Relaxed point defects in BaLaCuTe3 (Pnma)

Each is one defect in a periodic cell, named by the atoms that it adds and removes. Nearby atoms may have rearranged, and its site needn't be the most stable one. Unless it was free, the lattice is the bulk crystal's, which may come from another functional.

Cu in place of one La atom (Ba12Cu13La11Te36, charge -2), loosely relaxed in r2SCAN:
72
Lattice="12.0155 0 0 0 13.6369 0 0 0 14.9385" pbc="T T T"
Ba 2.739 5.674 0.005
Ba 2.721 10.219 0.017
Te 7.143 1.159 1.578
Te 7.153 5.7 1.573
Te 7.15 10.257 1.564
Te 11.345 1.148 1.743
Te 11.348 10.257 1.747
Te 11.354 5.698 1.752
Te 3.175 3.409 2.678
Te 3.17 7.982 2.693
Te 3.166 12.531 2.656
Cu 9.163 1.163 3.282
Cu 9.164 5.715 3.277
Cu 9.16 10.281 3.282
La 6.23 3.43 3.614
La 6.227 7.98 3.611
La 6.227 12.521 3.615
La 0.222 3.414 3.848
La 0.222 7.975 3.857
La 0.212 12.524 3.857
Cu 3.158 1.144 4.196
Cu 3.161 5.684 4.182
Cu 3.154 10.277 4.192
Te 9.184 3.432 4.803
Te 9.181 8.003 4.795
Te 9.174 12.538 4.823
Te 5.357 1.148 5.714
Te 5.35 5.701 5.705
Te 5.346 10.266 5.727
Te 1.155 1.151 5.904
Te 1.154 5.685 5.894
Te 1.15 10.259 5.901
Ba 8.703 5.697 7.467
Ba 3.343 7.968 7.491
Ba 8.632 10.276 7.503
Ba 8.637 1.184 7.571
Ba 3.396 3.4 7.595
Ba 3.33 12.549 7.607
Te 10.977 3.449 8.995
Te 10.896 7.99 9.028
Te 10.908 12.503 9.013
Te 6.701 3.466 9.167
Te 6.661 7.963 9.224
Te 6.64 12.55 9.296
Te 2.847 5.703 10.147
Te 2.848 10.169 10.151
Te 2.933 1.212 10.266
Cu 8.91 3.448 10.668
Cu 8.868 7.995 10.727
Cu 8.903 12.544 10.743
Cu 4.892 13.356 10.956
La 11.795 1.164 11.083
La 11.823 5.697 11.078
La 11.821 10.251 11.077
La 5.808 5.555 11.33
La 5.818 10.238 11.357
Cu 2.865 7.929 11.675
Cu 2.872 3.542 11.763
Cu 2.786 12.275 11.755
Te 8.793 1.18 12.165
Te 8.879 5.713 12.226
Te 8.877 10.241 12.244
Te 0.624 3.455 13.215
Te 0.66 7.97 13.197
Te 0.655 12.5 13.225
Te 4.896 3.455 13.415
Te 4.892 7.941 13.365
Te 4.926 12.481 13.394
Ba 2.803 1.185 14.827
Ba 9.3 3.395 14.79
Ba 9.286 12.568 14.8
Ba 9.34 7.97 14.887

Cu in place of one La atom (Ba12Cu13La11Te36, charge -1, atomic moments summing to 0.7 μB), loosely relaxed in r2SCAN:
72
Lattice="12.0155 0 0 0 13.6369 0 0 0 14.9385" pbc="T T T"
Ba 2.721 5.683 0.03
Ba 2.716 10.229 0.031
Te 7.145 1.159 1.568
Te 7.151 5.7 1.561
Te 7.149 10.261 1.554
Te 11.352 1.153 1.752
Te 11.356 5.7 1.756
Te 11.354 10.257 1.756
Te 3.172 3.416 2.685
Te 3.167 7.986 2.701
Te 3.167 12.533 2.666
Cu 9.16 1.166 3.28
Cu 9.16 5.72 3.275
Cu 9.157 10.277 3.281
La 6.231 3.424 3.601
La 6.232 7.98 3.602
La 6.228 12.528 3.603
La 0.22 3.416 3.862
La 0.216 7.977 3.867
La 0.215 12.531 3.864
Cu 3.161 1.151 4.199
Cu 3.156 5.692 4.187
Cu 3.152 10.278 4.195
Te 9.18 3.439 4.792
Te 9.178 7.998 4.792
Te 9.173 12.536 4.814
Te 5.359 1.145 5.721
Te 5.354 5.699 5.704
Te 5.35 10.266 5.725
Te 1.163 1.155 5.916
Te 1.151 5.693 5.902
Te 1.148 10.258 5.908
Ba 8.658 1.198 7.522
Ba 8.699 5.696 7.453
Ba 3.341 7.965 7.49
Ba 8.64 10.257 7.473
Ba 3.394 3.404 7.568
Ba 3.324 12.55 7.574
Te 10.962 3.442 9.01
Te 10.887 7.99 9.024
Te 10.91 12.508 9.003
Te 6.706 3.452 9.186
Te 6.665 7.967 9.236
Te 6.673 12.563 9.305
Te 2.853 10.174 10.148
Te 2.85 5.69 10.156
Te 2.944 1.203 10.277
Cu 8.897 3.435 10.689
Cu 8.873 7.995 10.738
Cu 8.929 12.551 10.752
Cu 4.924 13.362 10.935
La 11.792 1.161 11.077
La 11.814 5.707 11.069
La 11.819 10.24 11.065
La 5.819 5.566 11.332
La 5.813 10.22 11.373
Cu 2.85 3.499 11.729
Cu 2.864 7.927 11.673
Cu 2.799 12.289 11.746
Te 8.788 1.175 12.156
Te 8.876 5.712 12.233
Te 8.875 10.251 12.247
Te 0.625 3.446 13.208
Te 0.661 7.97 13.195
Te 0.657 12.499 13.203
Te 4.864 3.428 13.389
Te 4.883 7.933 13.373
Te 4.919 12.508 13.377
Ba 9.309 3.397 14.825
Ba 9.298 12.57 14.831
Ba 2.767 1.172 14.881
Ba 9.343 7.972 14.897

One Cu vacancy (Ba24Cu23La24Te72, charge -1), relaxed in r2SCAN:
143
Lattice="-12.0155 -13.6369 0 12.0155 -13.6369 0 -12.0155 0 14.9385" pbc="T T T"
Ba 2.681 -21.567 0.035
Ba 2.678 -17.034 0.032
Ba 2.678 -12.5 0.032
Ba 2.678 -7.966 0.032
Ba 2.681 -3.431 0.035
Ba -9.309 -12.5 0.121
Te -4.892 -21.594 1.542
Te 7.124 -17.042 1.542
Te 7.131 -12.499 1.548
Te -4.885 -17.047 1.551
Te -4.898 -12.5 1.552
Te -4.886 -7.952 1.55
Te -0.655 -17.038 1.747
Te -0.655 -7.963 1.748
Te -0.645 -26.136 1.77
Te -0.661 -21.586 1.761
Te -0.658 -12.5 1.752
Te -0.662 -3.414 1.76
Te -8.869 -19.359 2.693
Te 3.146 -19.279 2.695
Te -8.869 -14.902 2.663
Te 3.144 -14.764 2.696
Te 3.145 -10.236 2.696
Te -8.87 -10.099 2.663
Cu -2.873 -26.136 3.259
Cu -2.88 -21.583 3.252
Cu -2.872 -17.05 3.252
Cu -2.877 -12.5 3.254
Cu -2.873 -7.95 3.252
Cu -2.88 -3.416 3.252
La -5.808 -23.861 3.592
La -5.813 -19.317 3.585
La -5.84 -14.762 3.608
La 6.207 -14.775 3.591
La -5.84 -10.239 3.608
La -5.813 -5.682 3.585
La 0.2 -19.316 3.87
La -11.78 -14.755 3.903
La 0.197 -14.775 3.88
La -11.78 -10.246 3.905
La 0.197 -10.226 3.881
La 0.2 -5.684 3.87
Cu -8.871 -17.085 4.202
Cu 3.132 -17.032 4.214
Cu 3.134 -12.501 4.213
Cu 3.132 -7.97 4.213
Cu -8.872 -7.916 4.203
Te -2.863 -23.853 4.756
Te -2.863 -19.317 4.769
Te -2.858 -14.781 4.756
Te -2.857 -10.22 4.756
Te -2.863 -5.684 4.769
Te -2.863 -1.148 4.756
Te -6.667 -21.592 5.717
Te -6.66 -17.062 5.725
Te 5.351 -12.5 5.716
Te -6.661 -7.937 5.725
Te -6.667 -3.406 5.716
Te -6.553 -12.5 5.756
Te -10.889 -17.07 5.92
Te 1.121 -17.043 5.923
Te 1.122 -12.501 5.921
Te 1.121 -7.958 5.922
Te -10.889 -7.931 5.923
Te -11.071 -12.501 6.001
Ba -3.329 -21.592 7.422
Ba -3.325 -17.041 7.423
Ba -8.709 -14.725 7.433
Ba -15.263 -12.5 7.393
Ba -3.345 -12.5 7.406
Ba -8.708 -10.277 7.433
Ba -3.325 -7.96 7.423
Ba -3.33 -3.408 7.421
Ba -8.692 -23.862 7.507
Ba -8.692 -19.315 7.508
Ba 3.323 -14.776 7.508
Ba -8.691 -5.683 7.508
Te -13.143 -19.32 9.017
Te -1.127 -19.314 9.017
Te -13.149 -14.788 9.031
Te -1.123 -14.775 9.023
Te -13.149 -10.211 9.031
Te -1.123 -10.223 9.023
Te -5.342 -23.87 9.219
Te -5.348 -19.319 9.224
Te -17.357 -14.768 9.219
Te -5.347 -14.781 9.233
Te -5.346 -10.221 9.233
Te -5.348 -5.681 9.224
Te -9.154 -17.028 10.147
Te -9.155 -7.972 10.145
Te -9.152 -26.136 10.163
Te -9.155 -21.588 10.168
Te -9.15 -12.5 10.158
Te -9.155 -3.412 10.168
Cu -15.15 -19.32 10.73
Cu -3.134 -19.317 10.73
Cu -15.152 -14.778 10.737
Cu -3.134 -14.774 10.733
Cu -15.152 -10.222 10.737
Cu -3.134 -10.225 10.733
La -12.209 -12.499 11.046
La -12.218 -21.593 11.064
La -12.214 -17.048 11.057
La -0.202 -17.042 11.064
La -0.199 -12.499 11.065
La -12.214 -7.95 11.056
La -6.205 -21.594 11.347
La -6.21 -17.043 11.341
La -18.217 -12.5 11.348
La -6.206 -12.501 11.339
La -6.212 -7.959 11.34
La -6.205 -3.407 11.348
Cu -9.141 -23.865 11.679
Cu -9.147 -19.303 11.668
Cu -9.144 -14.77 11.675
Cu -9.145 -10.233 11.675
Cu -9.149 -5.701 11.667
Cu -9.141 -1.135 11.679
Te -15.162 -17.052 12.25
Te -15.154 -12.5 12.243
Te -3.146 -12.5 12.249
Te -15.162 -7.949 12.25
Te -3.148 -17.048 12.251
Te -3.149 -7.953 12.251
Te -11.349 -23.868 13.189
Te -11.363 -19.307 13.175
Te -11.364 -14.768 13.174
Te -11.365 -10.231 13.174
Te -11.365 -5.691 13.174
Te -11.35 -1.129 13.189
Te -7.133 -19.309 13.38
Te -19.146 -14.772 13.387
Te -7.133 -14.77 13.385
Te -19.146 -10.229 13.388
Te -7.133 -10.231 13.385
Te -7.134 -5.692 13.379
Ba -14.681 -23.863 14.914
Ba -14.698 -19.318 14.912
Ba -14.715 -14.771 14.908
Ba -2.665 -14.773 14.914
Ba -14.715 -10.229 14.908
Ba -14.697 -5.683 14.911

One Ba vacancy (Ba23Cu24La24Te72, charge -2), relaxed in r2SCAN:
143
Lattice="-12.0155 -13.6369 0 12.0155 -13.6369 0 -12.0155 0 14.9385" pbc="T T T"
Ba 2.681 -21.744 0.065
Ba 2.682 -17.078 0.061
Ba 2.684 -12.5 0.055
Ba 2.681 -7.921 0.061
Ba 2.68 -3.254 0.065
Te -4.884 -21.594 1.558
Te -4.883 -17.049 1.561
Te 7.132 -17.041 1.559
Te -4.862 -12.498 1.576
Te 7.118 -12.499 1.558
Te -4.883 -7.948 1.561
Te -0.691 -26.137 1.795
Te -0.663 -21.586 1.777
Te -0.659 -17.047 1.77
Te -0.651 -12.501 1.768
Te -0.659 -7.954 1.77
Te -0.663 -3.415 1.777
Te 3.143 -19.355 2.714
Te -8.873 -19.282 2.717
Te 3.143 -14.779 2.706
Te -8.861 -14.718 2.737
Te -8.86 -10.284 2.735
Te 3.141 -10.222 2.705
Cu -2.871 -26.136 3.261
Cu -2.878 -21.592 3.271
Cu -2.876 -17.046 3.268
Cu -2.867 -12.498 3.276
Cu -2.876 -7.953 3.268
Cu -2.877 -3.407 3.271
La -5.799 -23.866 3.602
La -5.814 -19.316 3.601
La -5.846 -14.764 3.596
La 6.218 -14.768 3.604
La -5.848 -10.232 3.596
La -5.814 -5.682 3.601
La 0.202 -19.331 3.895
La 0.191 -14.773 3.892
La -11.787 -14.749 3.869
La -11.787 -10.251 3.869
La 0.189 -10.229 3.892
La 0.2 -5.67 3.895
Cu 3.132 -17.06 4.212
Cu -8.853 -16.96 4.227
Cu 3.131 -12.501 4.214
Cu -8.846 -8.045 4.223
Cu 3.132 -7.943 4.212
Cu -8.843 -12.502 4.293
Te -2.864 -23.858 4.798
Te -2.866 -19.318 4.79
Te -2.869 -14.775 4.787
Te -2.87 -10.225 4.787
Te -2.866 -5.682 4.79
Te -2.863 -1.142 4.799
Te -6.671 -21.591 5.719
Te -6.638 -17.054 5.745
Te 5.343 -12.499 5.72
Te -6.639 -7.945 5.744
Te -6.671 -3.407 5.72
Te -6.627 -12.497 5.768
Te -10.891 -17.043 5.933
Te 1.123 -17.046 5.927
Te 1.125 -12.5 5.928
Te -10.886 -7.957 5.931
Te 1.123 -7.955 5.927
Te -10.899 -12.5 5.964
Ba -8.689 -23.862 7.535
Ba -3.334 -21.597 7.455
Ba -8.694 -19.308 7.511
Ba -3.318 -17.039 7.456
Ba -8.689 -14.772 7.502
Ba 3.326 -14.773 7.535
Ba -15.343 -12.5 7.452
Ba -3.318 -12.5 7.457
Ba -8.688 -10.227 7.503
Ba -3.319 -7.96 7.457
Ba -8.691 -5.69 7.512
Ba -3.334 -3.404 7.456
Te -13.141 -19.319 9.034
Te -1.128 -19.319 9.033
Te -13.13 -14.778 9.043
Te -1.128 -14.759 9.031
Te -13.131 -10.222 9.041
Te -1.128 -10.237 9.029
Te -5.347 -23.877 9.234
Te -5.353 -19.317 9.237
Te -17.363 -14.761 9.234
Te -5.362 -14.777 9.249
Te -5.362 -10.223 9.249
Te -5.352 -5.683 9.237
Te -9.158 -3.426 10.15
Te -9.155 -26.137 10.155
Te -9.158 -21.574 10.152
Te -9.159 -17.04 10.173
Te -9.161 -12.5 10.175
Te -9.16 -7.958 10.173
Cu -15.151 -19.319 10.737
Cu -3.135 -19.317 10.737
Cu -15.148 -14.775 10.736
Cu -3.136 -14.773 10.736
Cu -15.148 -10.224 10.736
Cu -3.136 -10.226 10.735
La -12.206 -21.623 11.09
La -12.218 -17.066 11.085
La -0.19 -17.015 11.087
La -12.224 -12.5 11.083
La -0.162 -12.496 11.134
La -12.219 -7.935 11.084
La -6.228 -21.622 11.369
La -6.213 -17.065 11.368
La -18.274 -12.5 11.425
La -6.21 -12.5 11.365
La -6.214 -7.935 11.368
La -6.229 -3.378 11.37
Cu -9.146 -23.862 11.693
Cu -9.145 -19.318 11.684
Cu -9.147 -14.773 11.687
Cu -9.147 -10.228 11.687
Cu -9.145 -5.683 11.683
Cu -9.146 -1.138 11.693
Te -15.162 -17.049 12.257
Te -3.157 -17.047 12.256
Te -15.163 -12.5 12.253
Te -3.157 -12.5 12.253
Te -15.162 -7.952 12.256
Te -3.157 -7.953 12.257
Te -11.366 -23.858 13.171
Te -11.348 -19.331 13.205
Te -11.358 -14.778 13.2
Te -11.358 -10.221 13.2
Te -11.349 -5.669 13.203
Te -11.368 -1.141 13.168
Te -7.152 -19.332 13.407
Te -19.142 -14.785 13.379
Te -7.144 -14.779 13.402
Te -19.142 -10.216 13.379
Te -7.144 -10.222 13.401
Te -7.152 -5.669 13.407
Ba -14.653 -23.875 14.906
Ba -14.696 -19.324 14.908
Ba -14.723 -14.768 14.91
Ba -2.637 -14.763 14.905
Ba -14.723 -10.232 14.91
Ba -14.696 -5.677 14.908
